Relaxed surfaces of CdHg3Te4 (P-43m)

Miller indices refer to the conventional cell with roughly a = 6.5 Å. A slab's termination, or an adsorbate's site, needn't be the most stable one. Unless it was free, the lattice is the bulk crystal's, which may come from another functional.

A (100) slab (2 Cd, 6 Hg and 8 Te atoms), relaxed in r2SCAN+rVV10:
16
Lattice="6.5249 0 0 0 6.5249 0 0 0 27.4298" pbc="T T F"
Hg 3.262 0 8.62
Te 5.131 1.86 8.75
Te 1.393 4.665 8.75
Cd 0 0 10.442
Hg 3.262 3.262 10.442
Te 1.727 1.53 12.095
Te 4.798 4.995 12.095
Hg 0 3.262 13.413
Hg 3.262 0 14.017
Te 4.995 1.727 15.335
Te 1.53 4.798 15.335
Cd 0 0 16.987
Hg 3.262 3.262 16.988
Te 1.86 1.393 18.68
Te 4.665 5.131 18.68
Hg 0 3.262 18.81

A (100) slab (2 Cd, 6 Hg and 8 Te atoms), relaxed in r2SCAN+rVV10 with the first 8 atoms held:
16
Lattice="6.5249 0 0 0 6.5249 0 0 0 25.8012" pbc="T T F"
Hg 3.262 0 10.452
Hg 0 3.262 10.452
Te 4.896 1.629 12.086
Te 1.629 4.896 12.086
Cd 0 0 13.715
Hg 3.262 3.262 13.715
Te 1.629 1.629 15.343
Te 4.896 4.896 15.343
Hg 3.262 3.262 5.552
Cd 0 0 8.695
Te 1.867 1.867 8.759
Te 4.658 4.658 8.759
Hg 3.262 0 17.031
Hg 0 3.262 17.031
Te 5.534 0.991 18.627
Te 0.991 5.534 18.627

A (210) slab (4 Cd, 12 Hg and 16 Te atoms), relaxed in r2SCAN+rVV10 with the first 14 atoms held:
32
Lattice="6.5249 0 0 0 14.5901 0 0 0 27.5111" pbc="T T F"
Hg 3.262 4.377 11.567
Cd 0 11.672 11.567
Te 1.629 6.564 12.3
Te 4.896 13.857 12.295
Hg 0 1.459 13.026
Hg 3.262 8.754 13.026
Te 4.896 3.651 13.757
Te 1.629 10.944 13.752
Cd 0 5.836 14.485
Hg 3.262 13.131 14.485
Te 1.629 0.728 15.218
Te 4.896 8.021 15.213
Hg 3.262 2.918 15.944
Hg 0 10.213 15.944
Te 4.624 0.909 7.828
Hg 6.477 13.739 8.49
Te 4.628 5.269 9.242
Cd 5.932 2.872 9.365
Te 1.797 12.062 9.352
Hg 3.189 14.399 10.098
Hg 5.959 7.226 10.701
Te 4.69 9.662 10.737
Te 1.637 2.136 10.833
Te 4.91 12.461 16.672
Te 1.436 4.943 16.772
Hg 2.695 7.38 16.805
Cd 6.472 0.16 17.427
Te 5.093 2.524 18.144
Hg 2.705 11.688 18.15
Te 1.36 9.327 18.276
Hg 3.246 0.857 19.014
Te 1.389 13.69 19.676

A (110) slab (3 Cd, 9 Hg and 12 Te atoms), relaxed in r2SCAN+rVV10 with the first 8 atoms held:
24
Lattice="6.5249 0 0 0 9.2276 0 0 0 25.9183" pbc="T T F"
Te 1.629 0 11.811
Hg 3.262 2.307 11.808
Te 1.629 4.614 11.804
Hg 3.262 6.921 11.808
Cd 0 0 14.114
Te 4.896 2.303 14.114
Hg 0 4.614 14.114
Te 4.896 6.924 14.114
Te 1.551 0 6.957
Te 1.522 4.614 6.992
Hg 2.832 2.314 7.807
Hg 2.832 6.914 7.807
Hg 0.149 0 9.366
Cd 0.083 4.614 9.405
Te 4.978 2.296 9.557
Te 4.978 6.931 9.557
Te 1.711 0 16.36
Te 1.716 4.614 16.365
Hg 3.396 2.305 16.552
Hg 3.396 6.923 16.552
Hg 6.104 0 18.126
Cd 6.103 4.614 18.114
Te 4.803 2.309 18.964
Te 4.803 6.918 18.964
